Relaxed structures from a DFT study of interstitial H near the interface of amorphous HfO2 on amorphous InGa3Zn2O8

They can include metastable forms and reference structures, such as a clean host or a free molecule. Learned potentials proposed many of the starting structures, and made any amorphous part.

A periodic cell (Ga30HHf40In10O160Zn20, charge +1), relaxed in r2SCAN:
261
Lattice="11 0 0 0 11 0 0 0 25.96" pbc="T T T"
Ga 0.883 4.893 0.158
O 5.769 8.873 0.318
O 0.756 1.289 0.359
Ga 1.705 9.326 0.44
O 4.141 0.102 0.629
O 4.458 5.748 0.7
O 0.482 7.958 0.672
O 10.116 5.764 0.789
O 3.279 8.403 0.87
Zn 4.798 1.911 1.021
In 9.855 2.274 1.058
O 7.849 9.759 1.378
Zn 7.081 7.913 1.588
Zn 7.388 0.665 1.692
O 1.737 5.497 1.696
O 7.193 5.906 1.717
H 7.829 3.595 1.765
Ga 4.609 9.684 1.838
In 9.894 9.729 1.863
O 1.034 10.303 1.915
Zn 5.634 4.707 2.049
Ga 1.477 1.241 2.128
O 6.197 2.773 2.105
O 3.173 2.063 2.212
Ga 0.315 6.82 2.244
O 8.631 3.644 2.333
O 0.508 2.892 2.41
O 9.335 0.808 2.467
Ga 8.895 5.624 2.539
In 3.333 6.811 2.478
O 9.434 7.648 2.478
Zn 2.662 3.872 2.661
O 5.162 7.981 2.833
O 5.864 0.07 2.869
O 1.567 7.835 3.161
O 3.445 10.095 3.312
O 4.201 4.967 3.36
O 10.578 5.55 3.444
Zn 4.055 0.918 3.659
Zn 7.341 2.623 3.703
Ga 1.626 9.649 3.697
Ga 0.275 3.96 3.923
O 1.229 0.68 4.042
O 10.211 9.684 4.072
O 8.196 6.029 4.298
Ga 6.742 10.603 4.415
In 10.1 0.778 4.497
In 9.029 7.966 4.542
O 1.973 4.159 4.577
O 7.065 8.838 4.636
Ga 5.4 7.84 4.659
O 7.984 0.991 4.88
O 3.383 6.89 4.882
O 10.218 2.924 5.014
O 6.543 3.555 5.113
Ga 3.494 5.056 5.168
O 3.732 1.844 5.259
Ga 7.196 5.174 5.531
O 1.672 9.348 5.569
O 5.841 6.394 5.679
O 5.892 0.172 5.941
In 1.925 1.2 6.014
Zn 5.019 2.867 6.192
Ga 2.748 8.018 6.159
O 4.57 8.662 6.327
O 10.832 0.33 6.542
O 9.763 7.877 6.472
Zn 0.022 9.327 6.616
Ga 7.443 1.07 6.745
Ga 10.439 3.362 6.794
O 4.059 4.5 6.846
Ga 4.746 10.351 7.094
O 1.073 2.644 7.279
O 10.533 5.112 7.288
O 7.925 5.175 7.253
Zn 5.658 7.209 7.383
O 3.048 10.998 7.407
O 9.08 2.283 7.55
O 6.304 2.282 7.557
Ga 9.126 6.583 7.614
O 2.012 7.429 7.728
O 8.327 10.717 7.733
Ga 9.933 0.592 8.198
O 7.399 7.627 8.209
Zn 0.923 5.858 8.281
In 7.688 3.583 8.649
O 0.383 9.826 8.637
O 5.788 10.392 8.594
Ga 4.207 4.655 8.783
Ga 7.449 9.402 8.83
O 4.547 6.637 8.865
Ga 2.194 10.322 8.899
Zn 1.759 2.653 9.001
O 3.766 2.859 9.141
Zn 5.459 1.513 9.167
O 10.207 6.884 9.198
Ga 2.851 7.376 9.454
O 6.02 4.606 9.59
O 2.368 5.463 9.607
O 3.464 9.161 9.565
O 1.942 0.77 9.959
O 9.902 1 10.023
Ga 10.718 8.684 9.986
O 7.171 2.04 10.071
O 8.95 9.323 10.104
In 6.331 6.639 10.168
O 8.869 4.156 10.422
O 6.433 8.832 10.469
O 1.329 7.85 10.597
O 1.132 3.143 10.743
Ga 9.556 5.868 10.667
Ga 4.868 9.88 10.655
O 4.834 0.701 10.775
Ga 8.308 0.941 11.007
Zn 0.479 0.457 11.127
In 3.305 1.998 11.19
O 8.152 6.859 11.174
Ga 1.845 4.793 11.417
Zn 7.199 3.488 11.502
O 3.553 4.026 11.688
O 10.97 5.325 11.691
Ga 7.961 8.813 11.667
O 5.07 6.695 11.841
O 0.082 9.623 11.865
In 10.252 3.17 12.018
O 7.722 10.688 12.213
O 4.507 9.368 12.369
O 8.329 2.128 12.494
Ga 4.738 5.077 12.516
Ga 1.135 8.068 12.488
O 10.961 1.317 12.798
O 2.117 6.349 12.82
O 2.8 0.961 12.921
O 6.276 4.179 12.96
Zn 5.69 8.065 13.164
O 1.29 3.742 13.303
O 10.592 7.413 13.401
O 7.588 8.254 13.357
Zn 10.376 10.452 13.461
Zn 3.476 10.255 13.606
O 9.713 4.216 13.848
Hf 0.259 5.532 13.868
Hf 7.424 0.842 14.076
Hf 1.536 1.954 14.089
O 2.105 8.651 14.059
O 4.336 5.265 14.376
Zn 8.927 7.467 14.485
O 5.721 2.071 14.692
Hf 3.189 6.942 14.688
O 8.948 10.731 14.739
Hf 5.814 4.062 15.011
O 4.922 7.974 14.952
O 0.58 10.914 15.048
O 6.131 10.658 15.246
O 8.436 2.184 15.354
O 1.687 5.667 15.355
O 2.987 2.426 15.503
O 3.353 10.587 15.51
O 7.39 5.099 15.627
O 10.114 5.975 15.639
O 0.319 2.341 15.706
Hf 9.201 4.102 15.861
Hf 9.946 0.931 16.099
Hf 4.608 1.035 16.099
O 7.96 7.958 16.089
Hf 1.602 9.524 16.11
Hf 6.165 8.909 16.386
O 2.694 7.689 16.588
O 0.022 8.182 16.638
O 5.452 4.003 17.017
Hf 0.736 6.28 17.045
Hf 1.825 3.047 17.143
O 10.977 4.159 17.13
O 5.483 7.224 17.528
O 10.159 10.463 17.479
O 5.97 1.248 17.597
Hf 9.159 8.604 17.617
O 8.465 4.357 17.81
Hf 6.821 5.657 17.759
O 7.521 9.787 17.831
O 3.526 1.944 17.889
O 9.527 1.906 17.896
O 4.968 9.743 17.921
O 2.207 10.12 17.867
O 2.219 4.884 17.997
Hf 3.684 8.129 18.413
O 1.067 1.789 18.515
O 8.236 6.96 18.596
Hf 5.313 2.874 18.782
O 10.782 5.826 18.859
Hf 10.056 3.715 18.956
O 1.654 7.575 18.982
Hf 10.079 0.468 19.249
Hf 6.425 10.955 19.196
Hf 2.702 0.542 19.286
O 6.102 4.82 19.421
O 10.14 8.541 19.456
O 3.837 6.493 19.653
O 6.957 2.162 19.8
Hf 1.784 5.675 19.894
O 4.671 0.956 19.974
O 3.256 9.471 20.084
O 0.802 10.848 20.148
O 8.369 10.836 20.123
Hf 9.475 6.68 20.21
O 0.771 3.923 20.275
O 4.225 3.456 20.424
O 9.864 2.138 20.474
O 8.993 4.682 20.524
Hf 0.979 8.84 20.521
O 6.173 9.7 20.872
O 2.406 1.632 21.118
Hf 4.731 5.331 21.14
Hf 7.624 3.298 21.31
O 0.349 6.817 21.251
Hf 0.601 2.322 21.513
O 8.204 7.632 21.455
O 2.649 5.607 21.715
Hf 4.37 9.095 21.83
Hf 8.144 9.646 21.803
O 10.302 9.542 21.86
Hf 4.247 2.032 21.995
O 6.678 4.972 21.987
O 5.242 7.194 21.976
O 2.267 8.462 22.125
O 6.263 2.183 22.53
O 4.319 10.99 22.5
O 4.276 4.024 22.899
Hf 7.049 6.774 22.948
O 8.695 2.865 22.98
O 0.534 3.488 23.112
Hf 1.602 6.767 23.052
O 0.45 0.973 23.198
O 7.042 8.772 23.449
O 8.689 10.689 23.492
O 8.9 6.087 23.71
Hf 10.752 10.152 23.727
O 0.242 8.165 23.863
O 3.235 1.705 23.984
Hf 9.72 4.272 24.001
O 4.235 8.914 23.965
O 3.111 6.381 24.372
Hf 7.083 2.183 24.468
O 0.369 5.756 24.497
O 5.865 6.093 24.548
Hf 1.359 2.149 24.639
Hf 4.008 10.852 24.553
O 6.137 0.28 24.739
Hf 4.146 4.505 24.804
O 1.887 10.272 24.844
O 8.074 3.907 25.222
Hf 7.605 9.808 25.174
Hf 10.04 7.336 25.289
O 5.424 3.008 25.379
Hf 4.537 7.5 25.381
O 10.748 3.425 25.541
O 2.363 3.824 25.467
O 9.775 9.585 25.503
O 8.063 7.627 25.646
Zn 7.416 5.645 25.75
O 8.227 1.241 25.939

A periodic cell (Ga30HHf40In10O160Zn20, charge -1), relaxed in r2SCAN:
261
Lattice="11 0 0 0 11 0 0 0 25.96" pbc="T T T"
O 8.107 1.176 0.023
O 6.169 8.504 0.044
O 0.586 1.276 0.299
Ga 0.834 4.803 0.303
Ga 1.778 9.424 0.505
O 4.033 10.93 0.575
O 4.428 5.778 0.702
O 0.405 8.197 0.808
O 10.147 5.831 0.919
O 3.328 8.405 0.885
Zn 4.671 1.775 0.99
In 9.687 2.379 1.026
O 7.871 9.788 1.385
O 1.67 5.691 1.658
O 7.227 6.028 1.692
Zn 6.988 8.041 1.827
Zn 7.531 0.656 1.92
In 9.961 9.749 1.859
Ga 4.348 9.669 2.025
O 1.113 10.391 1.963
Ga 1.291 1.325 2.123
Zn 5.633 4.913 2.053
O 3.062 1.822 2.237
O 5.459 3.02 2.244
O 0.456 3.044 2.257
Ga 0.298 6.878 2.303
O 9.646 0.812 2.447
In 3.255 6.75 2.526
O 9.351 7.732 2.5
O 8.642 3.712 2.564
Ga 8.899 5.702 2.59
O 5.581 10.912 2.736
O 5.12 7.967 2.808
O 1.532 7.877 3.229
Zn 3.517 3.332 3.313
Zn 6.947 2.538 3.388
H 9.146 3.456 3.363
O 4.307 5.119 3.518
O 10.594 5.631 3.545
O 3.308 9.937 3.58
Zn 4.012 0.72 3.759
Ga 0.499 4.077 3.785
Ga 1.432 9.673 3.824
O 1.187 0.804 4.123
O 10.367 9.71 4.077
Ga 6.829 10.877 4.21
O 8.177 6.177 4.308
O 7.014 9.004 4.498
In 10.096 0.859 4.587
O 2.102 4.18 4.63
Ga 5.409 7.962 4.648
In 8.979 8.133 4.573
O 10.355 3.051 4.937
O 3.324 6.965 4.932
O 6.627 3.588 4.974
O 3.744 2.086 5.071
Ga 3.548 5.189 5.284
O 8.226 0.49 5.37
Ga 7.193 5.219 5.477
O 5.697 0.326 5.668
O 5.861 6.495 5.669
O 1.588 9.415 5.711
In 1.952 1.434 5.995
Zn 5.197 2.86 6.09
Ga 2.695 8.093 6.176
O 4.551 8.695 6.327
O 9.655 8.077 6.535
O 10.966 0.519 6.707
Ga 10.565 3.571 6.703
Zn 10.96 9.492 6.76
Ga 7.23 0.648 6.927
O 4.214 4.503 6.863
Ga 4.704 10.422 6.91
O 10.621 5.342 7.142
O 1.248 2.956 7.238
O 7.963 5.221 7.2
O 3.098 0.173 7.375
Zn 5.691 7.297 7.375
O 6.424 2.243 7.505
Ga 9.176 6.631 7.572
O 9.393 2.6 7.757
O 2.076 7.447 7.766
O 8.514 10.816 8.049
O 6.066 10.495 8.156
Ga 9.999 0.9 8.276
Zn 0.961 5.911 8.309
O 7.433 7.637 8.264
In 7.749 3.608 8.602
O 0.507 9.804 8.707
Ga 4.269 4.686 8.768
O 4.6 6.679 8.871
Ga 7.588 9.403 8.884
Ga 2.271 10.4 8.855
Zn 1.783 2.724 8.995
Zn 5.481 1.618 9.117
O 3.819 2.892 9.153
O 10.243 6.899 9.222
Ga 2.916 7.422 9.455
O 3.567 9.23 9.509
O 6.074 4.627 9.555
O 2.419 5.482 9.605
O 1.977 0.831 9.939
Ga 10.813 8.693 10.026
O 7.193 2.073 10.065
In 6.381 6.664 10.134
O 9.965 1.101 10.159
O 9.039 9.283 10.214
O 6.453 8.94 10.418
O 8.879 4.189 10.46
O 4.848 0.671 10.635
O 1.436 7.864 10.63
Ga 9.571 5.899 10.687
O 1.175 3.172 10.753
Ga 4.858 9.871 10.755
Ga 8.303 0.952 11.014
Zn 0.564 0.465 11.166
In 3.366 2.021 11.164
O 8.148 6.87 11.207
Ga 1.884 4.832 11.413
Zn 7.241 3.513 11.514
O 3.59 4.051 11.676
O 0.011 5.353 11.679
Ga 7.979 8.818 11.707
O 5.133 6.731 11.826
O 0.185 9.646 11.886
In 10.283 3.135 11.961
O 7.683 10.695 12.208
O 4.535 9.379 12.448
O 8.342 2.116 12.509
Ga 4.777 5.111 12.496
Ga 1.187 8.074 12.514
O 2.147 6.36 12.83
O 2.887 0.986 12.907
O 0.045 1.334 12.852
O 6.253 4.14 12.96
Zn 5.723 8.042 13.223
O 1.359 3.784 13.315
O 10.615 7.441 13.392
O 7.615 8.267 13.397
Zn 10.412 10.44 13.467
Zn 3.468 10.256 13.677
O 9.758 4.184 13.785
Hf 0.262 5.542 13.849
Hf 7.441 0.829 14.08
Hf 1.639 2.021 14.076
O 2.142 8.647 14.084
O 4.315 5.28 14.339
Zn 8.959 7.498 14.55
O 5.76 2.035 14.691
Hf 3.186 6.937 14.72
O 8.943 10.695 14.724
Hf 5.716 4.025 15.029
O 4.926 7.962 14.98
O 0.515 10.747 15.076
O 8.51 2.15 15.331
O 6.134 10.629 15.277
O 1.659 5.687 15.358
O 3.104 2.519 15.485
O 7.307 5.077 15.555
O 10.064 5.978 15.582
O 3.297 10.632 15.552
O 0.49 2.156 15.748
Hf 9.113 4.121 15.77
Hf 9.975 0.857 16.104
Hf 4.629 1.018 16.116
O 7.953 7.909 16.156
Hf 1.569 9.458 16.168
Hf 6.167 8.882 16.441
O 2.705 7.676 16.611
O 10.988 8.117 16.707
O 5.411 3.935 17.017
O 10.943 4.114 17.014
Hf 1.845 3 17.147
Hf 0.67 6.209 17.07
O 5.467 7.189 17.547
O 10.099 10.393 17.509
O 5.961 1.212 17.622
O 8.424 4.281 17.682
Hf 6.829 5.632 17.801
Hf 9.128 8.503 17.753
O 9.523 1.836 17.882
O 3.499 1.88 17.881
O 4.938 9.714 17.939
O 7.483 9.701 17.922
O 2.146 10.105 17.9
O 2.168 4.843 18
Hf 3.674 8.088 18.444
O 1.049 1.795 18.551
O 8.212 6.853 18.678
Hf 5.278 2.846 18.81
Hf 10.034 3.653 18.875
O 10.72 5.773 18.874
O 1.637 7.524 18.98
Hf 6.393 10.939 19.239
Hf 10.05 0.423 19.267
Hf 2.657 0.514 19.322
O 6.043 4.785 19.407
O 10.118 8.438 19.548
O 3.819 6.47 19.686
O 6.908 2.103 19.815
Hf 1.757 5.633 19.913
O 4.615 0.94 19.981
O 3.236 9.427 20.09
O 8.344 10.813 20.135
O 8.814 4.521 20.227
O 0.758 10.785 20.169
O 0.696 3.917 20.289
O 4.176 3.442 20.432
Hf 9.437 6.494 20.44
O 9.831 2.097 20.468
Hf 0.95 8.769 20.517
O 6.125 9.743 20.946
O 2.334 1.633 21.12
Hf 4.714 5.318 21.192
O 0.385 6.777 21.248
Hf 7.618 3.252 21.312
O 8.049 7.694 21.326
Hf 0.529 2.326 21.535
O 2.628 5.556 21.729
Hf 8.083 9.647 21.838
Hf 4.338 9.03 21.86
O 10.239 9.487 21.933
Hf 4.183 2.019 22.005
O 6.618 4.891 21.98
O 5.287 7.171 22.02
O 2.267 8.394 22.125
O 9.12 5.68 22.433
O 6.204 2.13 22.512
O 4.189 10.959 22.47
O 4.226 3.984 22.913
Hf 7.224 6.668 22.932
O 8.658 2.837 22.991
O 0.426 3.521 23.115
Hf 1.6 6.717 23.078
O 0.373 0.967 23.201
O 7.21 8.688 23.528
O 8.611 10.816 23.483
Hf 10.662 10.149 23.743
Hf 9.61 4.41 23.924
O 0.309 8.171 23.916
O 3.121 1.717 23.968
O 4.223 8.911 23.985
Hf 7.05 2.143 24.427
O 3.106 6.344 24.357
O 0.307 5.772 24.542
O 5.81 5.975 24.501
Hf 3.85 10.848 24.504
Hf 1.23 2.2 24.645
O 6.008 0.279 24.694
O 8.489 6.476 24.682
Hf 4.116 4.458 24.823
O 1.811 10.258 24.835
O 8.035 3.838 25.192
Hf 7.479 9.95 25.177
O 5.396 2.948 25.357
Hf 10.181 7.341 25.36
Hf 4.589 7.449 25.355
O 9.545 9.375 25.385
O 10.652 3.487 25.527
O 2.302 3.816 25.485
Zn 7.221 5.455 25.82

A periodic cell (Ga30HHf40In10O160Zn20, charge -1), relaxed in r2SCAN:
261
Lattice="11 0 0 0 11 0 0 0 25.96" pbc="T T T"
Ga 0.872 4.862 0.168
O 0.721 1.358 0.366
Ga 1.806 9.396 0.533
O 4.277 0.034 0.643
O 4.509 5.769 0.711
O 0.51 8.098 0.81
O 10.27 5.864 0.917
O 3.439 8.488 0.884
Zn 4.806 1.921 1.005
In 9.841 2.33 1.034
O 7.719 9.948 1.292
Zn 7.327 0.83 1.707
O 1.834 5.518 1.655
O 7.181 5.892 1.679
H 7.861 3.673 1.805
Zn 7.055 8.014 1.787
In 9.808 9.796 1.83
O 1.058 10.396 1.929
O 6.296 2.713 2.087
Zn 5.669 4.662 2.085
Ga 4.498 9.814 2.076
Ga 1.445 1.317 2.159
O 3.184 2.08 2.189
Ga 0.507 6.781 2.248
O 8.691 3.733 2.327
O 0.528 3.027 2.397
O 9.024 7.778 2.35
O 9.329 0.866 2.463
Ga 8.899 5.734 2.516
In 3.454 6.822 2.46
Zn 2.677 3.891 2.695
O 5.228 8.115 2.835
O 5.774 0.113 2.959
O 1.685 7.867 3.148
O 4.248 4.978 3.376
O 10.585 5.741 3.499
O 3.343 10.179 3.469
Zn 4.036 1.018 3.74
Zn 7.445 2.666 3.75
Ga 1.495 9.679 3.74
Ga 0.246 4.077 3.937
O 10.323 9.654 3.967
O 1.189 0.784 4.062
O 8.188 6.066 4.278
In 10.096 0.808 4.518
In 9.033 8.001 4.529
Ga 6.725 10.666 4.469
O 1.958 4.308 4.552
Ga 5.411 7.907 4.714
O 7.076 8.9 4.676
O 8.001 1.02 4.922
O 3.463 6.959 4.874
O 10.178 3.024 5
O 6.528 3.609 5.081
Ga 3.518 5.111 5.187
O 3.679 1.991 5.288
Ga 7.211 5.209 5.536
O 1.622 9.352 5.601
O 5.877 6.448 5.704
O 5.874 0.249 5.991
In 1.906 1.244 6.054
Zn 5.034 2.928 6.217
Ga 2.759 8.064 6.161
O 4.578 8.709 6.371
O 9.734 7.936 6.477
O 10.818 0.358 6.562
Zn 0.019 9.347 6.709
Ga 7.452 1.119 6.794
Ga 10.417 3.43 6.795
O 4.067 4.568 6.873
Ga 4.749 10.395 7.145
O 1.051 2.717 7.293
O 7.922 5.21 7.264
O 10.529 5.189 7.266
O 3.041 0.032 7.428
Zn 5.665 7.236 7.418
O 6.304 2.344 7.583
O 9.082 2.334 7.575
Ga 9.12 6.629 7.625
O 2.032 7.463 7.737
O 8.325 10.768 7.796
Ga 9.936 0.655 8.234
Zn 0.934 5.894 8.268
O 7.405 7.658 8.253
O 5.787 10.43 8.649
In 7.686 3.633 8.675
O 0.386 9.855 8.681
Ga 4.199 4.684 8.81
O 4.554 6.67 8.903
Ga 7.455 9.435 8.874
Ga 2.198 10.354 8.927
Zn 1.744 2.679 9.015
Zn 5.456 1.548 9.188
O 3.756 2.879 9.155
O 10.209 6.919 9.219
Ga 2.859 7.412 9.471
O 6.01 4.626 9.645
O 2.367 5.487 9.612
O 3.469 9.199 9.607
O 1.942 0.802 9.992
Ga 10.719 8.704 10.018
O 9.903 1.049 10.076
O 7.175 2.06 10.081
In 6.336 6.664 10.198
O 8.951 9.354 10.155
O 8.869 4.178 10.46
O 6.434 8.85 10.512
O 1.342 7.869 10.62
Ga 9.56 5.894 10.68
Ga 4.879 9.916 10.688
O 4.855 0.739 10.82
O 1.123 3.166 10.769
Ga 8.287 0.94 11.023
Zn 0.482 0.475 11.165
In 3.311 2.023 11.202
O 8.157 6.876 11.219
Ga 1.841 4.83 11.408
Zn 7.179 3.493 11.52
O 3.539 4.054 11.695
O 10.982 5.358 11.7
Ga 7.963 8.815 11.709
O 5.078 6.723 11.88
O 0.092 9.643 11.882
In 10.242 3.161 11.99
O 7.695 10.692 12.237
O 4.523 9.407 12.409
O 8.305 2.125 12.514
Ga 4.733 5.096 12.52
Ga 1.139 8.084 12.504
O 2.115 6.367 12.835
O 2.805 0.976 12.938
O 10.964 1.334 12.851
O 6.239 4.161 12.98
Zn 5.692 8.09 13.198
O 1.308 3.772 13.34
O 10.596 7.446 13.425
O 7.593 8.27 13.41
Zn 10.349 10.432 13.473
Zn 3.452 10.262 13.635
O 9.72 4.21 13.809
Hf 0.251 5.551 13.863
Hf 7.41 0.838 14.077
Hf 1.558 1.994 14.089
O 2.111 8.658 14.077
O 4.293 5.267 14.375
Zn 8.927 7.479 14.54
O 5.723 2.05 14.697
Hf 3.177 6.948 14.702
O 8.904 10.7 14.748
Hf 5.736 4.043 15.027
O 4.916 7.968 14.98
O 0.503 10.793 15.066
O 8.469 2.165 15.339
O 6.109 10.642 15.272
O 1.66 5.697 15.364
O 3.038 2.48 15.5
O 3.292 10.613 15.536
O 7.325 5.094 15.584
O 10.069 5.982 15.614
O 0.417 2.197 15.768
Hf 9.129 4.117 15.793
Hf 9.937 0.87 16.102
Hf 4.601 1.016 16.104
Hf 1.569 9.484 16.142
O 7.945 7.895 16.168
Hf 6.166 8.89 16.413
O 2.696 7.69 16.603
O 10.989 8.139 16.706
O 5.411 3.967 17.02
O 10.959 4.141 17.042
Hf 1.831 3.011 17.146
Hf 0.685 6.237 17.067
O 10.106 10.411 17.507
O 5.952 1.233 17.604
O 5.475 7.213 17.551
O 8.438 4.298 17.71
Hf 9.134 8.519 17.738
Hf 6.851 5.66 17.782
O 3.496 1.897 17.89
O 9.518 1.86 17.883
O 4.941 9.74 17.919
O 7.49 9.724 17.895
O 2.147 10.116 17.896
O 2.187 4.849 18.005
Hf 3.686 8.108 18.421
O 1.041 1.804 18.567
O 8.239 6.869 18.678
Hf 5.284 2.87 18.785
Hf 10.053 3.673 18.882
O 10.753 5.789 18.893
O 1.656 7.539 18.98
Hf 10.078 0.449 19.249
Hf 6.409 10.962 19.203
Hf 2.676 0.52 19.311
O 6.07 4.804 19.401
O 10.138 8.458 19.538
O 3.837 6.484 19.665
O 6.923 2.124 19.784
Hf 1.787 5.646 19.905
O 4.634 0.954 19.985
O 3.26 9.446 20.085
O 8.364 10.834 20.109
O 8.854 4.55 20.25
O 0.778 10.812 20.181
O 0.727 3.929 20.307
O 4.187 3.463 20.411
Hf 9.47 6.52 20.431
O 9.845 2.114 20.463
Hf 0.973 8.793 20.501
O 6.144 9.764 20.915
O 2.367 1.631 21.125
Hf 4.752 5.341 21.154
Hf 7.636 3.266 21.273
O 0.414 6.809 21.256
O 8.06 7.704 21.3
Hf 0.56 2.321 21.512
O 2.665 5.597 21.728
Hf 8.106 9.649 21.788
Hf 4.375 9.063 21.851
O 10.273 9.485 21.914
Hf 4.223 2.026 21.975
O 6.651 4.915 21.96
O 5.302 7.197 21.994
O 2.293 8.449 22.132
O 6.241 2.152 22.488
O 9.146 5.73 22.457
O 4.237 10.981 22.504
O 8.71 2.828 22.939
O 4.259 3.99 22.879
Hf 7.24 6.694 22.921
O 0.484 3.503 23.106
Hf 1.641 6.771 23.055
O 0.428 0.96 23.213
O 7.193 8.727 23.462
O 8.672 10.782 23.459
Hf 10.671 10.168 23.716
Hf 9.655 4.4 23.866
O 0.344 8.219 23.94
O 3.186 1.737 23.988
O 4.278 8.944 23.998
Hf 7.11 2.212 24.39
O 5.794 5.984 24.438
O 3.113 6.377 24.379
O 0.317 5.803 24.491
Hf 3.931 10.881 24.542
Hf 1.302 2.203 24.629
O 6.081 0.323 24.671
O 8.478 6.608 24.707
Hf 4.16 4.499 24.763
O 1.922 10.314 24.916
O 8.024 3.955 25.053
Hf 7.505 9.962 25.121
Hf 4.626 7.478 25.347
O 5.431 3.013 25.375
O 2.34 3.851 25.438
Hf 10.2 7.381 25.363
O 10.685 3.503 25.506
O 9.604 9.427 25.457
Zn 7.196 5.533 25.776
O 8.233 1.281 25.856
O 6.288 8.402 25.933
